Relaxed structures: amorphous SiO2/HfO2 with an oxide layer of 50% Ac and 50% Ce

Each slab has the added oxide between SiO2 below and HfO2 above. Learned potentials melted, quenched and relaxed it. DFT then relaxed only its middle, for up to 12 steps.

A slab (Ac4Ce4Hf24O110Si24), relaxed in r2SCAN:
166
Lattice="10.5 0 0 0 10.5 0 0 0 30" pbc="T T F"
O 3.506 0.895 5.265
O 6.03 0.002 5.392
O 0.724 1.404 5.415
O 8.492 1.073 5.493
O 3.828 8.836 5.704
Si 4.524 10.298 5.928
Si 2.151 1.126 6.148
Si 7.138 0.727 6.338
Si 9.848 1.529 6.272
O 7.426 4.479 6.321
O 1.508 7.546 6.265
O 4.62 3.964 6.377
O 1.972 4.996 6.474
O 9.909 5.659 6.555
O 9.697 3.078 6.679
Si 2.565 8.672 6.748
O 6.497 2.115 6.908
Si 0.924 6.165 6.939
O 1.912 10.171 6.87
O 2.488 2.455 7.044
Si 6.124 3.7 6.98
Si 3.104 3.962 7.044
Si 8.919 4.444 7.027
O 7.571 10.186 7.521
O 4.598 0.019 7.566
O 9.974 0.565 7.585
O 3.237 8.404 8.223
Si 8.942 10.105 8.403
O 6.092 4.233 8.523
O 3.309 4.565 8.509
O 0.801 6.593 8.508
O 8.658 4.427 8.646
O 9.435 8.549 8.638
Si 4.135 9.627 8.851
O 0.896 3.742 9.192
Si 10.36 7.5 9.503
O 5.362 8.849 9.545
Si 7.328 4.201 9.589
Ce 0.645 1.712 9.696
O 8.989 0.444 9.788
Si 2.389 4.091 9.773
O 3.403 0.047 9.908
O 7.344 2.775 10.344
O 9.454 6.432 10.27
O 2.707 2.595 10.37
O 7.525 8.107 10.615
O 7.161 5.397 10.7
O 0.534 8.387 10.681
Si 6.163 8.903 10.942
O 2.429 5.195 10.95
Si 8.12 6.68 11.134
O 1.192 0.262 11.184
O 6.297 10.466 11.378
O 10.151 2.364 11.477
Ce 7.987 1.296 11.749
Si 0.351 9.53 11.848
Ce 3.462 0.901 11.912
O 5.452 8.124 12.174
O 9.369 9.999 12.335
Si 2.001 4.916 12.498
O 0.394 4.69 12.556
O 8.305 6.721 12.711
Si 10.062 3.317 12.826
O 8.452 3.388 12.896
O 4.89 2.159 13.018
O 2.75 3.55 12.971
O 1.067 8.96 13.2
O 2.476 6.114 13.428
O 2.192 0.697 13.566
O 3.784 9.488 13.601
Si 5.153 8.546 13.741
Ac 6.929 5.052 13.878
Si 3.976 3.104 13.968
O 0.146 2.622 14.132
Si 2.203 9.585 14.277
O 4.709 7.11 14.42
O 6.322 9.308 14.503
O 4.744 4.335 14.642
Ac 9.053 8.393 14.738
Si 3.165 6.666 14.795
O 2.428 8.082 15.117
O 7.65 1.732 15.303
O 3.33 2.459 15.294
O 7.489 6.769 15.422
O 1.538 10.178 15.69
Ce 1.192 1.844 15.813
O 8.069 4.294 16.023
O 2.917 5.787 16.106
Si 8.32 2.712 16.363
O 8.47 9.66 16.541
Ac 6.267 0.236 16.769
Hf 3.968 4.009 16.784
O 9.887 2.563 16.878
O 10.124 7.64 16.973
O 5.453 5.372 17.182
Hf 7.275 5.882 17.167
O 5.189 2.562 17.33
O 2.143 3.053 17.376
Ac 2.015 8.128 17.694
O 7.67 2.433 17.857
Hf 9.045 8.758 18.245
O 3.876 9.609 18.405
O 7.615 7.273 18.55
O 0.353 9.638 18.748
O 7.481 10.041 18.77
O 3.866 4.162 18.964
O 0.371 4.515 18.985
O 7.572 4.713 18.955
Hf 5.984 3.093 19.176
Hf 9.162 3.252 19.23
Hf 1.959 3.131 19.378
O 0.133 2.01 19.743
O 5.429 1.301 19.763
O 2.29 6.646 19.819
O 2.519 1.34 19.993
Hf 3.97 10.363 20.196
O 7.74 2.289 20.279
O 9.477 7.087 20.256
Hf 0.604 0.157 20.444
Hf 7.614 6.142 20.429
O 5.673 6.708 20.369
Hf 7.269 0.344 20.523
Hf 4.061 5.628 20.48
Hf 0.504 5.832 20.504
O 5.586 4.177 20.911
O 9.211 4.529 20.936
O 9.193 9.973 20.912
O 2.171 4.343 20.998
O 2.205 9.492 20.956
O 5.707 9.603 21.017
O 0.46 0.336 22.599
O 3.955 0.334 22.603
O 7.459 0.335 22.604
O 0.462 5.584 22.595
O 3.947 5.585 22.595
O 7.451 5.584 22.591
O 0.461 3.058 22.797
O 3.958 3.058 22.795
O 7.463 3.059 22.793
O 0.455 8.31 22.79
O 3.954 8.309 22.796
O 7.456 8.309 22.787
Hf 2.209 4.176 23.083
Hf 5.708 4.174 23.077
Hf 9.212 4.173 23.079
Hf 2.205 9.426 23.083
Hf 5.706 9.426 23.087
Hf 9.207 9.426 23.083
Hf 0.461 1.587 24.187
Hf 3.96 1.589 24.186
Hf 7.461 1.591 24.186
Hf 0.455 6.84 24.18
Hf 3.952 6.836 24.18
Hf 7.454 6.839 24.175
O 5.702 5.545 24.546
O 9.205 5.548 24.547
O 2.207 0.295 24.558
O 5.709 0.296 24.559
O 9.214 0.296 24.556
O 2.211 2.738 24.613
O 5.712 2.738 24.606
O 9.21 2.739 24.613
O 2.205 5.546 24.557
O 2.201 7.989 24.61
O 5.707 7.986 24.608
O 9.202 7.988 24.607

A slab (Ac4Ce4Hf24O110Si24), relaxed in r2SCAN:
166
Lattice="10.5 0 0 0 10.5 0 0 0 30" pbc="T T F"
O 4.682 3.587 5.424
O 3.889 1.062 5.508
O 7.399 4.626 5.536
O 5.248 6.187 5.502
O 4.439 8.883 5.598
O 0.279 1.008 5.941
O 2.062 2.992 5.861
Si 5.783 4.693 5.92
Si 3.622 2.554 6.147
O 9.86 3.636 6.112
O 8.658 9.953 6.197
O 9.553 6.292 6.27
Si 5.192 7.603 6.296
Si 4.602 10.347 6.306
Si 0.587 2.57 6.433
Si 8.778 4.847 6.437
O 6.201 0.14 6.473
O 6.732 8.081 6.573
O 0.325 8.695 6.708
Si 10.162 10.208 6.738
Si 7.301 9.563 6.976
Si 10.303 7.266 7.362
O 5.727 4.439 7.512
O 4.367 7.405 7.667
O 3.867 2.398 7.767
O 4.069 10.345 7.851
O 0.714 2.523 8.049
O 8.222 4.952 7.983
O 1.017 6.368 7.978
O 10.142 0.188 8.292
O 9.318 7.638 8.606
O 7.586 9.566 8.579
Si 6.739 4.906 8.67
Si 4.22 1.172 8.793
Si 10.347 1.604 9.06
O 8.927 2.419 9.066
O 3.294 5.64 9.106
Si 4.479 6.776 9.14
O 6.008 6.221 9.239
Si 1.761 6.102 9.361
O 5.652 1.208 9.517
Si 8.471 8.633 9.591
O 3.039 1.027 9.938
O 7.097 4.092 10.022
O 0.952 4.921 10.089
O 1.82 7.537 10.168
Si 8.318 3.076 10.396
O 0.156 1.451 10.619
O 9.397 9.575 10.599
O 4.306 7.338 10.663
O 7.667 7.886 10.761
Si 5.95 1.646 11.072
O 7.57 1.921 11.233
Si 2.927 7.989 11.299
Si 2.695 0.315 11.358
O 5.076 2.922 11.383
O 9.386 3.837 11.352
Si 10.287 0.104 11.491
Si 0.354 4.538 11.536
O 3.569 9.465 11.499
O 1.278 10.006 11.552
O 5.702 0.396 12.094
O 1.425 3.6 12.272
O 0.101 5.92 12.317
O 2.777 1.348 12.583
O 2.335 7.424 12.695
Ac 5.687 4.623 12.813
Ce 8.266 8.489 12.797
O 9.572 0.261 12.902
Si 2.407 2.793 13.296
Si 0.926 6.849 13.397
O 7.439 6.825 13.484
Si 5.914 0.651 13.701
O 3.729 3.607 13.715
O 10.325 7.992 13.752
O 6.487 2.165 13.883
O 7 10.002 14.214
O 1.567 2.391 14.614
O 1.42 5.913 14.587
O 4.649 0.496 14.695
Ac 8.775 1.714 14.955
O 6.249 4.482 15.167
O 9.695 3.859 15.439
Ac 2.071 0.058 15.501
Ac 8.296 5.847 15.709
Ce 4.953 2.957 15.958
Ce 1.251 4.387 16.116
O 3.754 8.845 16.101
O 3.303 4.278 16.423
Ce 5.572 9.44 16.406
O 10.43 0.882 16.523
O 6.884 1.507 16.69
O 6.831 7.648 16.713
O 3.361 1.537 16.777
O 10.387 6.131 16.89
O 7.918 5.196 18.19
O 1.757 0.148 18.427
O 5.15 2.785 18.374
O 1.716 7.975 18.432
O 5.004 8.135 18.443
O 8.547 0.042 18.504
O 5.173 0.236 18.483
Hf 10.364 1.194 18.47
O 1.859 5.445 18.487
O 5.063 5.607 18.527
Hf 6.965 1.523 18.737
Hf 0.087 6.783 18.712
Hf 6.768 6.906 18.656
O 8.742 7.669 18.675
Hf 3.376 1.541 18.766
O 8.929 2.622 18.826
O 1.295 2.705 18.761
Hf 3.423 6.865 18.878
Hf 8.401 4.285 19.885
Hf 1.765 4.196 20.019
Hf 5.15 4.18 19.953
Hf 8.674 9.251 20.036
Hf 1.671 9.379 20.022
Hf 5.14 9.447 20.061
O 3.425 3.043 20.187
O 6.833 3.031 20.187
O 10.325 5.234 20.222
O 6.84 8.284 20.191
O 10.497 8.233 20.312
O 10.424 0.292 20.396
O 3.393 8.235 20.362
O 3.4 0.292 20.46
O 6.846 0.301 20.476
O 3.378 5.56 20.497
O 6.84 5.584 20.482
O 1.621 4.389 22.13
O 5.119 4.389 22.13
O 8.615 4.391 22.133
O 1.63 9.64 22.126
O 5.131 9.639 22.131
O 8.626 9.641 22.127
O 1.623 1.669 22.32
O 5.124 1.667 22.327
O 8.623 1.671 22.324
O 1.624 6.918 22.324
O 5.126 6.918 22.326
O 8.625 6.919 22.325
Hf 3.373 0.555 22.61
Hf 6.874 0.554 22.613
Hf 10.373 0.556 22.606
Hf 3.374 5.805 22.611
Hf 6.873 5.804 22.614
Hf 10.373 5.805 22.613
Hf 1.62 3.14 23.713
Hf 5.12 3.142 23.715
Hf 8.62 3.141 23.717
Hf 1.627 8.393 23.712
Hf 5.128 8.392 23.716
Hf 8.627 8.392 23.714
O 3.368 1.997 24.136
O 6.872 1.994 24.141
O 10.373 1.994 24.137
O 3.369 4.44 24.087
O 6.864 4.437 24.09
O 10.366 4.436 24.087
O 3.376 7.248 24.136
O 6.878 7.245 24.141
O 10.377 7.246 24.14
O 3.378 9.691 24.087
O 6.879 9.688 24.089
O 10.376 9.688 24.079

A slab (Ac4Ce4Hf24O110Si24), relaxed in r2SCAN:
166
Lattice="10.5 0 0 0 10.5 0 0 0 30" pbc="T T F"
O 6.337 0.711 5.521
O 6.951 3.549 5.451
O 4.456 2.57 5.822
O 8.089 6.135 5.777
O 9.718 8.455 5.833
Si 6.037 2.273 5.962
O 7.079 8.586 6.003
O 1.895 8.942 5.985
O 0.237 0.528 6.128
Si 7.242 4.876 6.423
Si 8.378 7.651 6.369
Si 0.393 9.435 6.427
Si 6.135 9.835 6.442
O 2.039 2.406 6.458
O 3.613 6.975 6.512
O 4.548 9.423 6.492
O 5.799 5.492 6.817
Si 3.227 8.515 6.84
O 9.952 2.892 6.949
Si 0.662 1.818 7.034
Si 3.451 2.865 7.077
O 3.433 4.455 7.359
Si 4.321 5.8 7.383
O 6.229 2.314 7.56
O 8.01 4.345 7.768
O 6.647 10.227 7.94
O 8.595 7.397 7.956
O 0.296 9.447 8.04
Si 8.977 3.139 8.232
O 2.76 8.645 8.414
O 3.767 2.085 8.495
Si 6.831 1.205 8.561
O 0.946 1.65 8.645
O 8.358 1.677 8.663
O 4.397 6.359 8.879
Si 1.286 8.733 9.101
O 0.512 7.299 9.278
Si 9.366 7.319 9.363
O 9.815 3.417 9.6
O 4.996 4.096 9.742
Si 4.682 2.523 9.796
O 5.97 1.514 9.88
Si 0.55 2.437 10.011
O 8.933 6.03 10.227
O 8.787 8.607 10.213
Si 4.378 5.512 10.292
O 1.384 9.444 10.495
O 1.616 3.405 10.682
O 2.862 5.553 10.868
O 0.341 1.273 11.174
O 4.039 2.384 11.259
O 5.289 5.924 11.559
Si 1.808 4.656 11.722
Si 8.164 8.467 11.693
Si 1.267 10.486 11.683
Si 9.301 5.777 11.803
O 0.37 5.404 11.932
O 6.661 7.975 11.923
O 2.803 0.33 12.065
O 5.372 0.331 12.336
Si 4.064 1.299 12.435
O 8.259 4.76 12.448
O 8.124 9.962 12.354
O 9.096 7.332 12.484
Si 5.581 7.026 12.749
O 0.595 9.929 13.006
Si 6.825 0.267 13.064
O 7.455 1.761 13.117
O 2.336 4.19 13.157
O 4.363 7.871 13.28
Ce 9.868 1.327 13.713
O 3.904 1.89 13.908
O 6.359 6.315 14.047
Ce 7.048 3.82 14.057
O 1.187 1.775 14.517
O 9.233 3.353 14.51
Ac 2.949 9.456 14.473
O 6.613 9.972 14.45
Hf 2.554 3.247 14.92
Ce 8.247 7.781 14.94
O 9.107 0.448 15.374
O 9.168 5.76 15.547
O 6.568 2.643 15.592
O 4.138 4.308 15.696
O 9.977 8.465 15.682
Si 9.765 4.239 15.777
O 0.894 4.314 15.796
O 2.902 7.497 15.776
O 1.559 9.941 16.412
Ce 6.478 0.457 16.484
O 7.11 8.223 16.55
O 4.359 10.263 16.538
Ac 4.938 6.807 16.557
O 3.037 2.163 16.935
Ac 1 6.786 16.898
Hf 10.126 10.21 17.012
O 9.007 3.626 17.071
Hf 4.287 3.621 17.622
O 8.116 0.193 17.737
Hf 2.756 0.296 17.795
O 3.041 5.235 17.927
O 5.912 4.854 18.053
O 0.744 0.961 18.287
O 5.961 2.145 18.264
O 10.168 8.624 18.262
Hf 7.736 3.428 18.574
O 5.242 8.34 18.654
O 0.578 5.388 18.907
O 2.377 8.751 18.887
O 7.979 5.23 19.36
Ac 7.702 8.716 19.422
O 3.952 0.321 19.505
O 4.052 3.632 19.733
O 9.222 2.96 19.81
Hf 2.428 5.097 19.867
Hf 3.983 8.485 20.046
Hf 5.797 5.294 20.136
O 4.067 6.417 20.134
Hf 0.525 8.707 20.131
Hf 0.056 1.453 20.178
Hf 5.317 1.614 20.203
O 9.514 10.298 20.229
Hf 9.746 5.299 20.32
O 9.5 7.233 20.408
O 6.528 0.127 20.613
O 6.561 3.38 20.592
O 1.353 3.514 20.67
O 1.636 6.963 20.707
O 6.622 6.954 20.747
O 1.489 10.467 20.736
O 0.131 1.709 22.289
O 5.379 1.71 22.296
O 0.131 5.21 22.291
O 5.38 5.209 22.297
O 0.131 8.709 22.291
O 5.381 8.708 22.296
O 2.658 1.704 22.491
O 7.906 1.704 22.491
O 2.658 5.205 22.489
O 7.907 5.205 22.491
O 2.659 8.705 22.488
O 7.909 8.704 22.492
Hf 1.546 3.454 22.774
Hf 6.794 3.455 22.78
Hf 1.545 6.954 22.774
Hf 6.795 6.954 22.78
Hf 1.546 10.454 22.775
Hf 6.795 10.453 22.78
Hf 4.131 1.703 23.881
Hf 9.383 1.704 23.875
Hf 4.13 5.204 23.88
Hf 9.382 5.204 23.876
Hf 4.13 8.703 23.879
Hf 9.383 8.702 23.878
O 0.178 3.456 24.246
O 0.179 6.957 24.248
O 0.178 10.458 24.248
O 2.985 3.455 24.302
O 5.427 3.456 24.254
O 8.238 3.455 24.302
O 2.985 6.954 24.301
O 5.426 6.957 24.254
O 8.237 6.953 24.305
O 2.986 10.454 24.302
O 5.426 10.456 24.252
O 8.238 10.454 24.303

A slab (Ac4Ce4Hf24O110Si24), relaxed in r2SCAN:
166
Lattice="10.5 0 0 0 10.5 0 0 0 30" pbc="T T F"
O 7.549 8.555 5.344
O 9.002 6.321 5.526
O 10.416 8.448 5.481
O 5.518 10.246 5.689
O 6.22 2.295 5.876
Si 8.935 7.883 5.886
O 3.552 1.296 5.986
O 8.865 1.651 6.069
O 2.024 6.709 6.138
O 2.268 9.375 6.098
O 0.997 1.225 6.214
O 8.237 4.099 6.335
O 0.493 4.634 6.284
Si 5.123 1.172 6.366
Si 1.264 8.144 6.385
Si 6.49 9.203 6.423
Si 2.34 0.419 6.62
Si 7.66 2.62 6.588
Si 9.44 5.14 6.554
Si 10.136 1.412 7.039
Si 1.809 5.321 7.005
O 3.163 4.462 7.307
O 5.609 8.139 7.279
O 8.773 8.165 7.494
O 7.305 10.165 7.471
O 9.89 0.076 7.918
O 0.75 8.021 7.934
O 5.156 1.197 8.004
O 9.471 5.821 8.032
O 10.246 2.674 8.068
O 2.434 0.303 8.23
O 7.465 2.416 8.192
Si 8.641 9.618 8.196
O 1.423 5.681 8.557
O 5.323 3.706 8.704
Si 4.047 4.688 8.699
O 4.529 6.225 8.71
Si 0.167 6.698 8.73
Si 5.025 7.752 8.755
Si 6.013 2.256 8.901
O 3.753 8.69 9.171
Si 2.968 10.059 9.587
Si 10.09 2.951 9.671
O 8.217 9.783 9.775
O 9.203 4.206 10.031
O 3.335 4.404 10.098
O 5.935 7.739 10.122
O 1.134 3.051 10.173
O 10.166 7.071 10.18
O 3.929 0.708 10.266
O 6.664 1.674 10.275
O 9.546 1.676 10.546
Si 7.527 0.314 10.822
O 1.935 9.632 10.794
Si 2.03 4.076 10.976
O 6.094 10.192 11.429
Ac 7.469 4.713 11.477
O 1.245 5.364 11.501
Si 4.775 0.694 11.646
Si 0.095 6.494 11.65
O 5.136 2.226 12.11
O 8.313 0.467 12.222
Si 9.372 1.738 12.23
O 3.265 7.807 12.213
Si 1.951 8.784 12.233
O 2.676 3.287 12.261
Ce 5.296 8.142 12.271
O 0.699 7.78 12.362
O 9.313 5.979 12.463
O 8.517 3.029 12.645
O 4.972 4.808 12.656
Si 4.215 3.405 12.803
O 4.01 10.391 12.78
O 0.252 1.517 13.017
O 6.646 6.689 13.105
O 1.699 9.627 13.608
Ce 2.246 1.228 14.038
O 8.923 8.771 14.111
O 3.991 3.098 14.377
Ce 8.415 7.033 14.621
O 4.816 7.787 14.79
Ce 4.958 5.633 14.881
O 0.093 6.903 15.327
O 4.316 0.239 15.47
O 6.91 5.213 15.706
O 1.503 0.934 15.808
Ac 0.182 9.331 15.82
Ac 5.47 2.164 16.142
Hf 4.194 9.005 16.335
O 1.53 5.071 16.568
O 2.399 8.337 16.625
O 8.236 8.424 16.567
O 4.432 4.748 16.656
Si 0.331 6.104 16.715
O 7.869 2.523 16.97
O 9.394 5.41 17.093
Hf 7.64 4.556 17.538
O 3.575 2.422 17.571
O 5.287 8.07 17.787
Hf 2.83 4.354 17.885
O 0.587 7.074 18.024
Hf 7.239 8.465 18.197
O 3.581 9.984 18.257
O 0.97 10.075 18.337
O 6.529 10.485 18.301
O 1.193 2.915 18.367
O 6.103 3.268 18.474
Hf 2.343 1.193 18.61
O 7.096 6.35 18.6
O 3.349 6.368 18.683
Hf 2.314 8.149 18.748
Hf 7.534 1.735 18.817
O 8.707 3.805 19.255
O 8.874 8.813 19.379
O 9.229 1.216 19.632
O 3.312 4.083 19.787
Ac 9.51 6.4 19.85
Hf 5.096 6.695 19.811
Hf 10.464 3.023 19.924
Hf 4.944 10.046 19.89
O 3.793 1.251 20.047
Hf 10.312 10.021 19.995
Hf 4.899 3.1 20.098
O 3.787 8.367 20.199
O 6.299 8.361 20.34
O 1.124 1.261 20.427
O 0.991 8.349 20.402
O 6.313 1.385 20.468
O 0.698 4.781 20.454
O 5.903 4.918 20.529
O 5.034 3.082 22.112
O 10.286 3.086 22.102
O 5.035 6.579 22.111
O 10.286 6.578 22.101
O 5.039 10.079 22.11
O 10.289 10.078 22.101
O 2.313 3.074 22.303
O 7.561 3.078 22.306
O 2.314 6.574 22.305
O 7.562 6.577 22.307
O 2.316 10.075 22.3
O 7.563 10.077 22.302
Hf 1.204 1.323 22.585
Hf 6.451 1.327 22.595
Hf 1.2 4.824 22.588
Hf 6.448 4.828 22.597
Hf 1.203 8.323 22.586
Hf 6.452 8.328 22.595
Hf 3.784 3.073 23.696
Hf 9.038 3.077 23.689
Hf 3.785 6.573 23.696
Hf 9.039 6.575 23.69
Hf 3.786 10.073 23.693
Hf 9.04 10.076 23.687
O 2.639 1.322 24.117
O 5.081 1.327 24.067
O 7.894 1.326 24.116
O 10.333 1.329 24.055
O 2.638 4.822 24.118
O 5.079 4.828 24.07
O 7.892 4.827 24.12
O 10.332 4.83 24.062
O 2.639 8.325 24.117
O 5.081 8.326 24.066
O 7.893 8.328 24.118
O 10.334 8.326 24.058

A slab (Ac4Ce4Hf24O110Si24), relaxed in r2SCAN:
166
Lattice="10.5 0 0 0 10.5 0 0 0 30" pbc="T T F"
O 5.884 4.93 5.375
O 6.747 2.186 5.461
O 7.482 9.965 5.527
O 4.007 6.961 5.66
O 6.456 7.503 5.673
O 4.28 2.982 5.824
O 2.395 1.121 5.943
O 2.08 8.963 5.867
Si 5.82 3.424 6.031
O 1.711 3.65 6.027
O 1.597 6.34 5.997
Si 5.43 6.338 6.103
Si 7.099 0.85 6.327
Si 2.645 7.499 6.349
Si 7.484 8.54 6.339
O 9.919 5.189 6.446
O 8.898 7.745 6.386
Si 2.865 2.581 6.464
Si 1.023 4.974 6.638
Si 1.762 10.338 6.698
O 0.201 0.15 7.027
O 5.765 0.5 7.227
O 8.332 1.097 7.347
Si 9.241 6.435 7.276
O 6.34 3.605 7.572
O 5.428 6.012 7.718
O 7.07 8.876 7.887
O 7.943 5.783 7.967
O 2.886 7.628 7.954
O 3.097 2.569 8.063
O 2.472 10.2 8.142
Si 9.657 0.679 8.158
O 1.308 4.886 8.24
Si 6.574 5.019 8.354
O 10.321 6.966 8.397
Si 6.027 9.979 8.478
Si 3.154 8.936 8.875
O 10.076 2.051 8.952
O 4.735 9.194 9.005
O 9.447 9.885 9.125
Si 0.334 5.643 9.332
Si 3.317 3.028 9.578
O 6.535 0.383 9.735
O 3.46 4.628 9.838
O 9.475 4.849 9.89
O 4.76 2.395 9.985
O 6.711 4.989 9.96
O 1.965 2.513 10.336
Si 0.451 1.93 10.382
O 7.511 2.707 10.368
O 2.702 8.862 10.417
Si 6.169 1.781 10.486
Si 8.087 4.232 10.609
O 1.256 5.791 10.682
Si 9.898 9.679 10.677
O 0.567 0.365 10.835
Si 2.824 5.383 11.155
O 10.4 8.331 11.393
O 10.066 2.779 11.456
O 3.656 6.764 11.479
O 8.725 10.231 11.643
Si 3.541 8.406 11.749
O 5.089 8.836 11.946
O 5.855 1.403 12.04
O 8.037 4.759 12.113
O 3.194 4.458 12.391
Ac 5.914 5.915 12.793
Ce 9.973 6.196 12.843
Ce 7.024 9.79 12.846
O 7.847 7.476 12.909
Si 9.866 2.51 13.086
O 2.761 8.844 13.103
O 0.659 1.638 13.51
Si 5.179 1.881 13.504
O 8.47 1.862 13.524
O 1.235 5.978 13.522
O 3.623 1.538 13.722
Ac 0.272 9.762 13.662
O 5.649 3.397 13.803
O 9.967 3.953 13.861
O 5.873 0.716 14.449
Ac 2.153 3.543 14.421
O 8.34 9.582 14.44
O 5.858 8.364 14.551
O 7.216 5.758 14.872
O 9.884 7.416 14.855
Ce 4.082 9.725 14.855
Hf 7.777 7.694 15.094
Ac 7.714 3.423 15.17
O 1.871 9.872 15.544
O 0.73 2.324 16.297
O 3.465 3.77 16.474
O 10.262 5.149 16.786
O 4.244 8.864 16.781
O 9.86 10.203 16.91
Hf 1.296 0.559 17.037
Ce 0.168 7.218 16.999
O 8.425 7.855 17.016
O 3.132 1.276 17.358
O 8.564 2.423 17.408
Hf 10.336 3.43 17.716
Si 3.358 2.851 17.77
Hf 8.855 0.592 18.258
O 2.33 6.925 18.408
Hf 3.465 8.759 18.519
O 1.64 9.588 18.533
O 1.961 3.316 18.637
O 7.169 9.911 18.688
O 4.639 2.869 18.809
O 0.171 1.325 18.889
O 6.972 6.519 18.877
O 10.039 7.253 18.951
Hf 8.216 8.027 18.985
O 9.9 3.741 19.64
O 4.315 10.188 19.64
O 9.398 9.74 19.869
O 4.333 7.556 19.973
Hf 2.636 6.389 20.259
Hf 0.961 3.002 20.423
Hf 0.786 9.945 20.361
Hf 6.041 10.098 20.386
Hf 5.499 3.267 20.529
O 4.344 5.019 20.482
Hf 5.901 6.394 20.466
O 6.619 1.443 20.832
O 6.887 4.601 20.908
O 1.822 8.231 20.913
O 6.958 8.251 20.895
O 1.683 1.155 20.998
O 1.764 4.738 21.001
O 0.463 2.987 22.606
O 5.714 2.986 22.6
O 0.465 6.485 22.595
O 5.716 6.487 22.593
O 0.467 9.999 22.596
O 5.718 9.997 22.598
O 2.988 2.986 22.8
O 8.239 2.99 22.803
O 2.987 6.483 22.784
O 8.238 6.491 22.791
O 2.991 9.99 22.786
O 8.241 9.993 22.794
Hf 1.871 1.237 23.085
Hf 7.123 1.24 23.087
Hf 1.871 4.734 23.085
Hf 7.123 4.739 23.082
Hf 1.876 8.237 23.073
Hf 7.126 8.241 23.081
Hf 4.459 2.984 24.182
Hf 9.707 2.989 24.189
Hf 4.456 6.484 24.172
Hf 9.707 6.49 24.178
Hf 4.457 9.986 24.177
Hf 9.711 9.99 24.18
O 5.747 4.738 24.549
O 0.499 8.241 24.54
O 5.747 8.238 24.544
O 0.499 1.236 24.559
O 3.308 1.232 24.611
O 5.747 1.238 24.557
O 8.559 1.239 24.616
O 0.498 4.741 24.556
O 3.309 4.739 24.608
O 8.558 4.744 24.61
O 3.308 8.234 24.598
O 8.56 8.24 24.609
